Relaxed structures: R-3m Bi(0001) on Pm-3m CuAu3(110)

5 cells of Bi(0001) on 4 of CuAu3(110), with [10-10] along [001]; the film is strained by +2.1% and +0.0% in the plane and −1.2% along its normal. The learned potential PET-MAD placed the film on the substrate, for up to three pairs of terminations. DFT then relaxed up to 6 Å on each side of the interface, with the rest of the substrate held and the rest of the film rigid, and the same atoms of each slab alone.

The interface (Au60Bi30Cu20), relaxed in r2SCAN+rVV10:
110
Lattice="-7.9975 0 0 -3.9988 -11.3102 0 0 0 38.4" pbc="T T F"
Au -7.997 -5.656 7.099
Au -3.998 -5.656 7.099
Au -7.997 -0.001 7.099
Au -3.998 -0.001 7.099
Cu -7.996 -8.482 7.246
Cu -3.998 -8.482 7.246
Cu -7.996 -2.827 7.246
Cu -3.998 -2.827 7.246
Au -9.997 -9.875 8.272
Au -5.998 -9.875 8.272
Au -9.996 -7.091 8.274
Au -5.997 -7.091 8.274
Au -5.998 -4.22 8.272
Au -1.999 -4.22 8.272
Au -5.997 -1.436 8.274
Au -1.999 -1.436 8.274
Cu -8.003 -5.654 9.818
Cu -4.004 -5.654 9.818
Cu -4.004 0.001 9.818
Cu -0.005 0.001 9.818
Au -7.998 -8.483 9.855
Au -3.999 -8.483 9.855
Au -7.998 -2.828 9.855
Au -3.999 -2.828 9.855
Au -9.998 -9.908 11.194
Au -5.999 -9.908 11.194
Au -9.998 -7.059 11.195
Au -5.999 -7.059 11.195
Au -5.999 -4.253 11.194
Au -2 -4.253 11.194
Au -5.999 -1.404 11.195
Au -2 -1.404 11.195
Cu -7.998 -8.483 12.617
Cu -3.999 -8.483 12.617
Au -7.998 -5.655 12.617
Au -3.999 -5.655 12.617
Cu -7.998 -2.828 12.617
Cu -3.999 -2.828 12.617
Au -3.999 0 12.617
Au 0 0 12.617
Au -9.997 -9.896 14.031
Au -5.998 -9.896 14.031
Au -9.997 -7.069 14.031
Au -5.998 -7.069 14.031
Au -5.998 -4.241 14.031
Au -1.999 -4.241 14.031
Au -5.998 -1.414 14.031
Au -1.999 -1.414 14.031
Cu -4.003 -11.306 15.445
Au -7.995 -8.484 15.447
Cu -8.006 -5.656 15.448
Cu -3.99 -5.655 15.443
Au -4.003 -2.83 15.445
Cu -3.993 -0.006 15.449
Au -3.999 -8.483 15.452
Au -7.993 -2.824 15.452
Au -10.001 -9.908 16.834
Au -6.011 -7.063 16.84
Au -6.005 -4.247 16.85
Au -2.008 -1.416 16.846
Au -5.987 -9.889 16.867
Au -9.982 -7.08 16.864
Au -1.995 -4.237 16.853
Au -5.986 -1.417 16.862
Au -4.002 -5.671 18.247
Au -7.993 -11.284 18.276
Cu -7.993 -8.496 18.298
Cu -3.994 -8.471 18.283
Au -7.999 -5.641 18.29
Cu -8.001 -2.825 18.289
Cu -4.006 -2.83 18.277
Au -7.994 -0.025 18.269
Au -9.984 -9.836 19.633
Au -5.966 -7.125 19.645
Au -5.994 -9.863 19.698
Au -10.011 -7.097 19.7
Au -5.982 -4.191 19.677
Au -2.03 -4.21 19.671
Au -1.989 -1.454 19.659
Au -5.993 -1.446 19.694
Bi -7.983 -2.966 21.556
Bi -3.918 -9.75 21.745
Bi -7.929 -7.512 21.716
Bi -3.989 -5.237 21.677
Bi -3.947 -0.749 21.72
Bi -6.688 -0.766 23.349
Bi -6.664 -9.793 23.372
Bi -2.672 -7.469 23.378
Bi -6.713 -5.21 23.354
Bi -2.699 -3.016 23.378
Bi -9.223 -9.773 25.604
Bi -5.223 -7.498 25.602
Bi -9.2 -5.245 25.622
Bi -5.195 -2.988 25.607
Bi -1.212 -0.726 25.618
Bi -3.896 -9.773 27.221
Bi -7.895 -7.511 27.221
Bi -3.896 -5.249 27.221
Bi -7.895 -2.987 27.221
Bi -3.896 -0.725 27.221
Bi -6.522 -9.757 29.748
Bi -10.521 -7.495 29.748
Bi -6.522 -5.233 29.748
Bi -2.524 -2.971 29.748
Bi -6.522 -0.709 29.748
Bi -9.17 -9.76 31.324
Bi -5.171 -7.498 31.324
Bi -9.17 -5.236 31.324
Bi -5.171 -2.974 31.324
Bi -1.173 -0.712 31.324

The strained slab of R-3m Bi(0001) alone (Bi30), relaxed in r2SCAN+rVV10:
30
Lattice="-7.9975 0 0 -3.9988 -11.3102 0 0 0 23.04" pbc="T T F"
Bi -3.921 -9.771 6.659
Bi -7.919 -7.509 6.66
Bi -3.921 -5.247 6.659
Bi -7.919 -2.985 6.659
Bi -3.921 -0.723 6.659
Bi -6.582 -9.77 8.261
Bi -10.581 -7.508 8.261
Bi -6.581 -5.245 8.261
Bi -2.583 -2.984 8.261
Bi -6.582 -0.722 8.261
Bi -9.219 -9.766 10.708
Bi -5.221 -7.504 10.708
Bi -9.219 -5.242 10.708
Bi -5.221 -2.979 10.708
Bi -1.222 -0.718 10.708
Bi -3.879 -9.767 12.292
Bi -7.878 -7.505 12.292
Bi -3.879 -5.242 12.292
Bi -7.878 -2.981 12.292
Bi -3.879 -0.718 12.292
Bi -6.505 -9.751 14.819
Bi -10.504 -7.489 14.819
Bi -6.505 -5.227 14.819
Bi -2.506 -2.965 14.819
Bi -6.505 -0.703 14.819
Bi -9.153 -9.753 16.396
Bi -5.154 -7.491 16.396
Bi -9.153 -5.229 16.396
Bi -5.154 -2.967 16.396
Bi -1.155 -0.705 16.396

The interface (Au60Bi30Cu20), relaxed in r2SCAN+rVV10:
110
Lattice="-7.9975 0 0 -3.9988 -11.3102 0 0 0 38.4" pbc="T T F"
Au -9.996 -9.95 7.146
Au -5.997 -9.95 7.146
Au -9.995 -7.009 7.15
Au -5.997 -7.009 7.15
Au -5.997 -4.295 7.146
Au -1.999 -4.295 7.146
Au -5.997 -1.354 7.15
Au -1.998 -1.354 7.15
Cu -7.998 -11.305 8.423
Cu -3.999 -11.305 8.423
Cu -7.998 -5.65 8.423
Cu -3.999 -5.65 8.423
Au -7.997 -8.481 8.456
Au -3.998 -8.481 8.456
Au -7.997 -2.826 8.456
Au -3.998 -2.826 8.456
Au -9.997 -9.885 9.952
Au -5.999 -9.885 9.952
Au -9.998 -7.079 9.953
Au -5.999 -7.079 9.953
Au -5.999 -4.229 9.952
Au -2 -4.229 9.952
Au -5.999 -1.424 9.953
Au -2 -1.424 9.953
Au -7.997 -11.309 11.334
Au -3.998 -11.309 11.334
Cu -7.998 -8.48 11.339
Cu -4 -8.48 11.339
Au -7.997 -5.654 11.334
Au -3.998 -5.654 11.334
Cu -7.999 -2.825 11.339
Cu -4 -2.825 11.339
Au -9.997 -9.896 12.761
Au -5.998 -9.896 12.761
Au -9.997 -7.069 12.761
Au -5.998 -7.069 12.761
Au -5.998 -4.241 12.761
Au -1.999 -4.241 12.761
Au -5.998 -1.414 12.761
Au -1.999 -1.414 12.761
Au -7.998 -8.483 14.175
Au -3.999 -8.483 14.175
Cu -7.998 -5.655 14.175
Cu -3.999 -5.655 14.175
Au -7.998 -2.828 14.175
Au -3.999 -2.828 14.175
Cu -3.999 0 14.175
Cu 0 0 14.175
Au -9.984 -9.898 15.586
Au -6.019 -9.885 15.6
Au -9.996 -7.074 15.59
Au -6.003 -7.085 15.607
Au -5.992 -4.231 15.597
Au -2.013 -4.238 15.589
Au -6.028 -1.425 15.602
Au -1.976 -1.42 15.586
Au -7.999 -5.648 16.946
Au -4.006 -11.252 16.978
Cu -3.989 -8.473 16.96
Au -4.009 -5.661 16.983
Cu -7.989 -2.829 17.044
Cu -3.998 -2.828 16.978
Au -4.01 -0.059 16.957
Cu -7.986 -8.479 17.053
Au -9.932 -9.884 18.436
Au -9.953 -7.071 18.45
Au -1.947 -1.414 18.431
Au -6.08 -9.892 18.479
Au -6.046 -7.045 18.51
Au -6.045 -4.24 18.475
Au -1.969 -4.234 18.453
Au -6.083 -1.411 18.496
Cu -4.028 -11.262 19.643
Cu -8.001 -5.642 19.616
Cu -4.005 -5.635 19.614
Cu -4 -0.042 19.607
Au -3.964 -8.49 19.661
Au -3.978 -2.812 19.702
Au -8.026 -8.48 19.972
Au -8.018 -2.837 19.967
Bi -9.967 -10.646 21.553
Bi -9.986 -5.951 21.557
Bi -1.997 -1.255 21.555
Bi -5.788 -3.844 21.679
Bi -5.736 -8.247 21.825
Bi -8.661 -8.299 23.091
Bi -8.665 -3.607 23.079
Bi -4.649 -1.518 23.336
Bi -4.546 -10.556 23.431
Bi -4.495 -6.001 23.488
Bi -7.114 -10.543 25.571
Bi -3.109 -8.277 25.572
Bi -7.126 -6.007 25.57
Bi -3.097 -3.734 25.573
Bi -7.1 -1.5 25.578
Bi -9.781 -10.537 27.183
Bi -5.783 -8.275 27.183
Bi -9.781 -6.013 27.183
Bi -5.783 -3.751 27.183
Bi -1.784 -1.489 27.183
Bi -4.41 -10.521 29.711
Bi -8.409 -8.259 29.711
Bi -4.41 -5.997 29.711
Bi -8.409 -3.735 29.711
Bi -4.41 -1.473 29.711
Bi -7.058 -10.524 31.287
Bi -3.059 -8.262 31.287
Bi -7.058 -6 31.287
Bi -3.059 -3.738 31.287
Bi -7.058 -1.476 31.287

The interface (Au60Bi30Cu20), relaxed in r2SCAN+rVV10:
110
Lattice="-7.9975 0 0 -3.9988 -11.3102 0 0 0 38.4" pbc="T T F"
Au -9.993 -6.778 6.751
Au -5.995 -6.778 6.751
Au -5.995 -1.123 6.751
Au -1.996 -1.123 6.751
Au -7.995 -8.492 7.846
Au -3.996 -8.492 7.846
Au -7.995 -2.836 7.846
Au -3.996 -2.836 7.846
Cu -7.994 -5.657 7.979
Cu -3.996 -5.657 7.979
Cu -7.994 -0.001 7.979
Cu -3.995 -0.001 7.979
Au -9.995 -9.985 9.093
Au -5.996 -9.985 9.093
Au -5.996 -4.33 9.093
Au -1.998 -4.33 9.093
Au -9.997 -7.184 9.423
Au -5.999 -7.184 9.423
Au -5.999 -1.529 9.423
Au -2 -1.529 9.423
Au -7.997 -11.263 10.721
Au -3.998 -11.263 10.721
Cu -7.998 -8.536 10.713
Cu -3.999 -8.536 10.713
Au -7.997 -5.608 10.721
Au -3.998 -5.608 10.721
Cu -7.998 -2.881 10.713
Cu -3.999 -2.881 10.713
Au -9.997 -9.896 12.137
Au -5.998 -9.896 12.137
Au -9.997 -7.069 12.137
Au -5.998 -7.069 12.137
Au -5.998 -4.241 12.137
Au -1.999 -4.241 12.137
Au -5.998 -1.414 12.137
Au -1.999 -1.414 12.137
Au -7.998 -8.483 13.551
Au -3.999 -8.483 13.551
Cu -7.998 -5.655 13.551
Cu -3.999 -5.655 13.551
Au -7.998 -2.828 13.551
Au -3.999 -2.828 13.551
Cu -3.999 0 13.551
Cu 0 0 13.551
Au -9.985 -7.03 14.934
Au -6.019 -7.034 14.941
Au -2 -1.348 14.886
Au -10 -9.85 14.987
Au -6.001 -9.834 15.015
Au -6.005 -4.187 15
Au -1.997 -4.175 15.003
Au -6.01 -1.381 14.954
Au -4.013 -5.619 16.306
Au -8.012 -11.278 16.355
Au -4.004 -11.251 16.364
Cu -7.997 -8.515 16.419
Cu -4.005 -8.499 16.409
Au -8.004 -5.588 16.371
Cu -4.037 -2.861 16.409
Cu -7.972 -2.846 16.413
Au -2.021 -1.533 17.615
Au -6.025 -7.156 17.723
Au -9.992 -7.127 17.713
Au -5.994 -1.461 17.764
Au -9.999 -9.913 17.909
Au -2.055 -4.299 17.949
Au -6.041 -9.997 17.969
Au -6.015 -4.295 17.963
Cu -4.029 -5.777 18.921
Cu -11.913 -11.289 19.051
Cu -8.067 -11.281 19.095
Cu -8.056 -5.636 19.085
Au -8.029 -2.82 19.21
Au -8.028 -8.51 19.263
Au -4.052 -8.523 19.257
Au -4.029 -2.818 19.308
Au -1.942 -0.969 20.269
Au -10.057 -6.769 20.461
Au -6.022 -6.675 20.458
Au -5.969 -1.069 20.548
Bi -3.91 -4.816 21.465
Bi -3.937 -10.175 21.722
Bi -7.931 -3.478 21.974
Bi -7.894 -8.261 22.097
Bi -3.627 -1.11 22.432
Bi -2.7 -7.57 23.164
Bi -6.358 -5.805 23.263
Bi -6.566 -1.167 23.494
Bi -6.217 -10.151 23.885
Bi -2.364 -3.504 23.865
Bi -9.021 -10.175 25.949
Bi -5.01 -7.919 25.995
Bi -9.022 -5.707 25.965
Bi -5.049 -3.398 25.97
Bi -1.04 -1.155 25.965
Bi -3.678 -10.195 27.571
Bi -7.677 -7.933 27.571
Bi -3.678 -5.671 27.571
Bi -7.677 -3.409 27.571
Bi -3.678 -1.147 27.571
Bi -6.304 -10.179 30.098
Bi -10.303 -7.917 30.098
Bi -6.304 -5.655 30.098
Bi -2.306 -3.393 30.098
Bi -6.304 -1.131 30.098
Bi -8.952 -10.182 31.675
Bi -4.953 -7.92 31.675
Bi -8.952 -5.658 31.675
Bi -4.953 -3.396 31.675
Bi -0.955 -1.134 31.675
